Relaxed structures from a DFT study of the etch step (*Ge)2GeF2 + H(g) → (*Ge)GeHF2 + *Ge• (H• breaking the Ge-Ge back bond; once the site has reacted with 1 F2) on Si0.5Ge0.5(100)-(2×1), with one F on each dimer atom

They can include metastable forms and reference structures, such as a clean host or a free molecule. Learned potentials proposed many of the starting structures, and made any amorphous part.

A slab (F10Ge28H17Si28), relaxed in r2SCAN+rVV10 with the first 32 atoms held:
83
Lattice="11.0667 0 0 0 11.0667 0 0 0 25" pbc="T T F"
H 3.598 0.842 6.015
H 9.121 0.841 6.005
H 4.704 1.916 6.021
H 10.257 1.954 6.036
H 0.807 3.582 6.037
H 6.372 3.599 6.016
H 1.93 4.685 6.029
H 7.483 4.721 6.046
H 9.133 6.326 6.044
H 3.584 6.371 6
H 4.724 7.489 6.036
H 10.237 7.505 6.044
H 0.831 9.102 6.049
H 6.342 9.119 6.042
H 1.928 10.234 6.016
H 7.467 10.225 6.018
Ge 2.767 0 6.959
Ge 8.3 0 6.959
Si 0 2.767 6.959
Ge 5.533 2.767 6.959
Ge 2.767 5.533 6.959
Si 8.3 5.533 6.959
Si 0 8.3 6.959
Si 5.533 8.3 6.959
Si 1.383 1.383 8.343
Ge 6.917 1.383 8.343
Si 4.15 4.15 8.343
Ge 9.683 4.15 8.343
Si 1.383 6.917 8.343
Si 6.917 6.917 8.343
Ge 4.15 9.683 8.343
Ge 9.683 9.683 8.343
Si 5.541 -0.001 9.721
Si 2.74 2.797 9.677
Si 0.035 5.519 9.711
Ge 5.528 5.539 9.715
Ge 2.744 8.286 9.748
Si 8.271 8.285 9.689
Ge 0.009 0.035 9.765
Ge 8.336 2.736 9.79
Ge 4.136 1.403 11.038
Si 6.929 4.167 11.046
Ge 9.655 6.886 11.039
Si 1.359 4.118 11.094
Si 1.398 9.698 11.091
Ge 6.916 9.675 11.118
Si 9.724 1.387 11.215
Ge 4.153 6.924 11.206
Si 2.769 0.004 12.41
Ge 5.583 2.821 12.441
Si 8.243 5.495 12.42
Ge 11.04 8.327 12.427
Si 0.039 2.769 12.561
Ge 2.704 5.472 12.571
Si 5.551 8.338 12.582
Ge 8.335 11.049 12.614
Si 6.96 6.901 13.813
Si 4.142 9.772 13.833
Si 1.411 1.302 13.859
Ge 6.914 1.451 13.947
Ge 4.174 4.113 13.949
Ge 9.606 4.147 13.87
Ge 1.287 6.917 13.934
Si 9.765 9.662 13.964
Si 5.048 0.468 15.138
Ge 3.263 2.173 15.124
Ge 8.801 7.78 15.099
Ge 2.261 8.879 15.08
Si 0.505 10.604 15.132
Si 5.578 5.587 15.173
Si 10.497 5.987 15.158
Ge 8.732 2.355 15.633
F 10.512 2.349 15.814
F 8.717 0.585 15.906
F 4.661 6.551 16.039
F 6.479 4.731 16.172
F 5.409 0.04 16.627
F 10.85 5.596 16.659
F 8.256 8.124 16.717
F 2.677 8.543 16.735
F 0.289 10.889 16.678
F 2.838 2.587 16.76
H 8.204 2.96 16.925

A slab (F10Ge28H17Si28, net moment 1 μB), relaxed in r2SCAN+rVV10 with the first 32 atoms held:
83
Lattice="11.0667 0 0 0 11.0667 0 0 0 25" pbc="T T F"
H 3.598 0.842 6.015
H 9.121 0.841 6.005
H 4.704 1.916 6.021
H 10.257 1.954 6.036
H 0.807 3.582 6.037
H 6.372 3.599 6.016
H 1.93 4.685 6.029
H 7.483 4.721 6.046
H 9.133 6.326 6.044
H 3.584 6.371 6
H 4.724 7.489 6.036
H 10.237 7.505 6.044
H 0.831 9.102 6.049
H 6.342 9.119 6.042
H 1.928 10.234 6.016
H 7.467 10.225 6.018
Ge 2.767 0 6.959
Ge 8.3 0 6.959
Si 0 2.767 6.959
Ge 5.533 2.767 6.959
Ge 2.767 5.533 6.959
Si 8.3 5.533 6.959
Si 0 8.3 6.959
Si 5.533 8.3 6.959
Si 1.383 1.383 8.343
Ge 6.917 1.383 8.343
Si 4.15 4.15 8.343
Ge 9.683 4.15 8.343
Si 1.383 6.917 8.343
Si 6.917 6.917 8.343
Ge 4.15 9.683 8.343
Ge 9.683 9.683 8.343
Si 2.733 2.802 9.664
Si 0.036 5.518 9.709
Ge 5.531 5.54 9.715
Ge 2.746 8.288 9.741
Si 8.274 8.275 9.697
Si 5.543 11.062 9.714
Ge 0.005 0.042 9.764
Ge 8.334 2.741 9.786
Ge 4.111 1.392 11.01
Si 1.376 4.13 11.093
Si 6.91 4.148 11.052
Ge 9.645 6.856 11.06
Si 1.394 9.7 11.08
Ge 6.926 9.681 11.12
Si 9.725 1.405 11.217
Ge 4.162 6.931 11.203
Si 2.762 0.003 12.399
Ge 5.536 2.802 12.41
Si 8.201 5.48 12.439
Ge 11.049 8.322 12.407
Si 0.074 2.772 12.541
Ge 8.339 0.003 12.599
Ge 2.722 5.49 12.568
Si 5.55 8.347 12.576
Ge 9.712 4.231 13.845
Si 6.951 6.915 13.829
Si 4.15 9.794 13.831
Si 1.434 1.317 13.861
Ge 6.853 1.429 13.899
Ge 4.181 4.118 13.946
Ge 1.358 6.985 13.934
Si 9.78 9.678 13.918
Si 5.054 0.471 15.122
Ge 3.287 2.18 15.13
Si 10.576 6.091 15.099
Ge 8.821 7.811 15.056
Ge 2.295 8.919 15.075
Si 0.508 10.616 15.107
Si 5.633 5.534 15.184
F 9.136 1.179 15.55
Ge 9.397 2.892 15.857
F 6.606 4.626 16.071
F 0.042 2.782 16.186
F 4.766 6.422 16.172
F 5.428 0.03 16.607
F 10.808 5.646 16.618
F 0.239 10.917 16.646
F 8.321 8.151 16.694
F 2.706 8.554 16.727
F 2.905 2.576 16.78
H 8.674 3.202 17.157

A slab (F10Ge28H17Si28, net moment 1 μB), relaxed in r2SCAN+rVV10 with the first 32 atoms held:
83
Lattice="11.0667 0 0 0 11.0667 0 0 0 25" pbc="T T F"
H 3.598 0.842 6.015
H 9.121 0.841 6.006
H 4.704 1.916 6.021
H 10.257 1.954 6.036
H 0.807 3.582 6.037
H 6.372 3.599 6.017
H 1.93 4.685 6.029
H 7.483 4.721 6.046
H 9.133 6.326 6.044
H 3.584 6.371 6
H 4.724 7.488 6.036
H 10.237 7.505 6.044
H 0.831 9.102 6.049
H 6.342 9.119 6.042
H 1.928 10.234 6.017
H 7.467 10.225 6.018
Ge 2.767 0 6.959
Ge 8.3 0 6.959
Si 0 2.767 6.959
Ge 5.533 2.767 6.959
Ge 2.767 5.533 6.959
Si 8.3 5.533 6.959
Si 0 8.3 6.959
Si 5.533 8.3 6.959
Si 1.383 1.383 8.343
Ge 6.917 1.383 8.343
Si 4.15 4.15 8.343
Ge 9.683 4.15 8.343
Si 1.383 6.917 8.343
Si 6.917 6.917 8.343
Ge 4.15 9.683 8.343
Ge 9.683 9.683 8.343
Si 2.752 2.793 9.682
Si 0.04 5.518 9.704
Ge 5.526 5.535 9.715
Ge 2.742 8.285 9.742
Si 8.265 8.294 9.679
Si 5.544 11.065 9.719
Ge 0 0.037 9.764
Ge 8.331 2.736 9.786
Ge 9.665 6.911 11.013
Ge 4.164 1.411 11.059
Si 1.361 4.111 11.092
Si 6.945 4.181 11.05
Si 1.395 9.701 11.081
Ge 6.906 9.663 11.121
Si 9.708 1.385 11.218
Ge 4.144 6.914 11.204
Si 8.257 5.539 12.384
Ge 11.045 8.33 12.421
Si 2.769 11.065 12.389
Si 0.031 2.764 12.538
Ge 5.591 2.864 12.464
Ge 2.693 5.474 12.569
Si 5.533 8.32 12.578
Ge 8.335 11.018 12.6
Si 1.397 1.288 13.82
Ge 9.65 4.22 13.794
Si 6.954 6.893 13.807
Si 4.079 9.716 13.825
Ge 6.836 1.355 13.929
Ge 1.266 6.906 13.946
Ge 4.155 4.124 13.971
Si 9.753 9.637 13.965
Si 4.965 0.399 15.086
Ge 3.239 2.153 15.088
Ge 8.792 7.757 15.102
Ge 2.224 8.848 15.077
Si 0.492 10.602 15.109
Si 5.642 5.524 15.183
Si 10.488 5.978 15.151
F 9.902 1.964 15.492
Ge 8.209 1.714 15.907
F 6.6 4.581 16.052
F 4.819 6.433 16.189
F 8.335 0.016 16.297
F 5.359 0.06 16.597
F 10.842 5.561 16.647
F 0.261 10.949 16.645
F 2.804 2.53 16.735
F 8.255 8.07 16.729
F 2.683 8.526 16.727
H 7.971 2.483 17.196

A slab (F10Ge28H17Si28, net moment 1 μB), relaxed in r2SCAN+rVV10 with the first 32 atoms held:
83
Lattice="11.0667 0 0 0 11.0667 0 0 0 25" pbc="T T F"
H 3.598 0.842 6.015
H 9.121 0.841 6.005
H 4.704 1.916 6.021
H 10.257 1.954 6.036
H 0.807 3.582 6.037
H 6.372 3.599 6.016
H 1.93 4.685 6.029
H 7.483 4.721 6.046
H 9.133 6.326 6.044
H 3.584 6.371 6
H 4.724 7.489 6.036
H 10.237 7.505 6.044
H 0.831 9.102 6.049
H 6.342 9.119 6.042
H 1.928 10.234 6.016
H 7.467 10.225 6.018
Ge 2.767 0 6.959
Ge 8.3 0 6.959
Si 0 2.767 6.959
Ge 5.533 2.767 6.959
Ge 2.767 5.533 6.959
Si 8.3 5.533 6.959
Si 0 8.3 6.959
Si 5.533 8.3 6.959
Si 1.383 1.383 8.343
Ge 6.917 1.383 8.343
Si 4.15 4.15 8.343
Ge 9.683 4.15 8.343
Si 1.383 6.917 8.343
Si 6.917 6.917 8.343
Ge 4.15 9.683 8.343
Ge 9.683 9.683 8.343
Si 5.541 -0.001 9.72
Si 2.755 2.795 9.675
Si 0.034 5.52 9.703
Ge 5.528 5.532 9.719
Ge 2.749 8.28 9.743
Si 8.262 8.301 9.68
Ge 0 0.036 9.763
Ge 8.331 2.737 9.786
Ge 9.649 6.906 11.012
Ge 4.156 1.411 11.055
Si 1.37 4.117 11.077
Si 6.942 4.173 11.058
Si 1.398 9.699 11.074
Ge 6.902 9.669 11.129
Si 9.71 1.39 11.217
Ge 4.151 6.91 11.212
Si 8.251 5.533 12.394
Ge 11.059 8.311 12.402
Si 2.768 11.063 12.387
Si 0.059 2.76 12.514
Ge 5.586 2.849 12.467
Ge 2.694 5.467 12.571
Si 5.547 8.31 12.591
Ge 8.335 11.03 12.607
Ge 9.72 4.252 13.745
Si 1.396 1.286 13.82
Si 6.952 6.866 13.848
Si 4.075 9.71 13.818
Si 9.76 9.621 13.923
Ge 6.819 1.346 13.951
Ge 4.154 4.103 13.973
Ge 1.283 6.918 13.952
Si 4.953 0.379 15.09
Ge 3.231 2.141 15.103
Ge 8.808 7.754 15.095
Ge 2.216 8.872 15.071
Si 0.473 10.598 15.089
Si 5.407 5.708 15.199
Si 10.518 5.981 15.152
F 9.765 1.721 15.463
F 4.351 6.835 15.613
Ge 8.102 2.104 15.887
F 8.213 3.825 16.141
F 5.377 0.001 16.587
F 5.953 5.122 16.56
F 10.877 5.546 16.639
F 0.212 10.907 16.631
F 2.786 2.523 16.746
F 8.294 8.219 16.699
F 2.611 8.624 16.75
H 7.883 1.503 17.269

A slab (F10Ge28H17Si28), relaxed in r2SCAN+rVV10 with the first 32 atoms held:
83
Lattice="11.0667 0 0 0 11.0667 0 0 0 25" pbc="T T F"
H 3.598 0.842 6.015
H 9.121 0.841 6.005
H 4.704 1.916 6.021
H 10.257 1.954 6.036
H 0.807 3.582 6.037
H 6.372 3.599 6.016
H 1.93 4.685 6.029
H 7.483 4.721 6.046
H 9.133 6.326 6.044
H 3.584 6.371 6
H 4.724 7.489 6.036
H 10.237 7.505 6.044
H 0.831 9.102 6.049
H 6.342 9.119 6.042
H 1.928 10.234 6.016
H 7.467 10.225 6.018
Ge 2.767 0 6.959
Ge 8.3 0 6.959
Si 0 2.767 6.959
Ge 5.533 2.767 6.959
Ge 2.767 5.533 6.959
Si 8.3 5.533 6.959
Si 0 8.3 6.959
Si 5.533 8.3 6.959
Si 1.383 1.383 8.343
Ge 6.917 1.383 8.343
Si 4.15 4.15 8.343
Ge 9.683 4.15 8.343
Si 1.383 6.917 8.343
Si 6.917 6.917 8.343
Ge 4.15 9.683 8.343
Ge 9.683 9.683 8.343
Si 5.541 0.001 9.712
Si 2.723 2.808 9.668
Si 0.036 5.518 9.711
Ge 5.534 5.538 9.719
Ge 2.75 8.283 9.743
Si 8.276 8.272 9.691
Ge 0.006 0.043 9.764
Ge 8.334 2.74 9.789
Ge 4.114 1.404 11.007
Si 1.364 4.131 11.109
Si 6.914 4.147 11.061
Ge 9.645 6.86 11.059
Si 1.397 9.698 11.074
Ge 6.921 9.676 11.103
Si 9.719 1.397 11.219
Ge 4.164 6.926 11.208
Ge 5.55 2.795 12.427
Si 8.21 5.484 12.447
Ge 11.055 8.32 12.406
Si 2.776 11.063 12.385
Si 0.049 2.768 12.561
Ge 2.734 5.473 12.58
Si 5.558 8.355 12.571
Ge 8.337 11.051 12.593
Si 1.446 1.31 13.83
Si 6.963 6.929 13.826
Si 4.156 9.797 13.829
Ge 6.87 1.413 13.897
Ge 9.678 4.221 13.889
Ge 1.36 6.978 13.924
Si 9.79 9.677 13.919
Ge 4.21 4.118 13.974
Si 5.066 0.471 15.13
Ge 3.287 2.173 15.122
Si 10.582 6.098 15.115
Ge 8.825 7.822 15.073
Ge 2.289 8.924 15.071
Si 0.521 10.624 15.096
Si 5.491 5.723 15.189
F 9.461 1.257 15.458
F 4.416 6.766 15.736
Ge 9.024 2.911 15.875
F 7.381 2.735 16.409
F 6.25 5.146 16.45
F 5.434 0.007 16.607
F 10.881 5.66 16.624
F 0.306 10.938 16.643
F 2.742 2.572 16.732
F 8.314 8.185 16.701
F 2.641 8.614 16.747
H 9.815 3.205 17.143

A slab (F10Ge28H17Si28, net moment 1 μB), relaxed in r2SCAN+rVV10 with the first 32 atoms held:
83
Lattice="11.0667 0 0 0 11.0667 0 0 0 25" pbc="T T F"
H 3.598 0.842 6.015
H 9.121 0.841 6.005
H 4.704 1.916 6.021
H 10.257 1.954 6.036
H 0.807 3.582 6.037
H 6.372 3.599 6.016
H 1.93 4.685 6.029
H 7.483 4.721 6.046
H 9.133 6.326 6.044
H 3.584 6.371 6
H 4.724 7.489 6.036
H 10.237 7.505 6.044
H 0.831 9.102 6.049
H 6.342 9.119 6.042
H 1.928 10.234 6.016
H 7.467 10.225 6.018
Ge 2.767 0 6.959
Ge 8.3 0 6.959
Si 0 2.767 6.959
Ge 5.533 2.767 6.959
Ge 2.767 5.533 6.959
Si 8.3 5.533 6.959
Si 0 8.3 6.959
Si 5.533 8.3 6.959
Si 1.383 1.383 8.343
Ge 6.917 1.383 8.343
Si 4.15 4.15 8.343
Ge 9.683 4.15 8.343
Si 1.383 6.917 8.343
Si 6.917 6.917 8.343
Ge 4.15 9.683 8.343
Ge 9.683 9.683 8.343
Si 5.541 0.001 9.711
Si 2.724 2.806 9.668
Si 0.036 5.519 9.711
Ge 5.534 5.539 9.719
Ge 2.749 8.282 9.742
Si 8.275 8.27 9.689
Ge 0.006 0.044 9.764
Ge 8.333 2.742 9.786
Ge 4.114 1.406 11.007
Si 1.368 4.134 11.108
Si 6.919 4.153 11.06
Ge 9.646 6.861 11.06
Si 1.397 9.699 11.074
Ge 6.92 9.671 11.099
Si 9.721 1.404 11.218
Ge 4.163 6.925 11.209
Ge 5.542 2.808 12.415
Si 8.214 5.485 12.449
Ge 11.055 8.323 12.404
Si 2.777 11.062 12.383
Si 0.055 2.774 12.556
Ge 2.734 5.476 12.583
Si 5.554 8.351 12.571
Ge 8.346 11.038 12.572
Si 1.447 1.313 13.824
Ge 6.828 1.363 13.846
Si 6.964 6.927 13.827
Si 4.141 9.784 13.834
Ge 9.706 4.243 13.889
Ge 1.364 6.988 13.928
Si 9.787 9.679 13.916
Ge 4.214 4.12 13.98
Si 5.052 0.452 15.122
Ge 3.288 2.171 15.117
Si 10.592 6.107 15.111
Ge 8.827 7.822 15.07
Ge 2.277 8.927 15.071
Si 0.515 10.633 15.089
Si 5.479 5.74 15.195
F 9.411 1.294 15.447
F 4.384 6.794 15.682
Ge 9.014 2.957 15.861
F 7.319 2.82 16.233
F 6.197 5.211 16.5
F 5.443 0.014 16.602
F 10.883 5.659 16.621
F 0.283 10.963 16.631
F 2.747 2.558 16.732
F 8.32 8.186 16.7
F 2.627 8.626 16.751
H 9.697 3.208 17.198
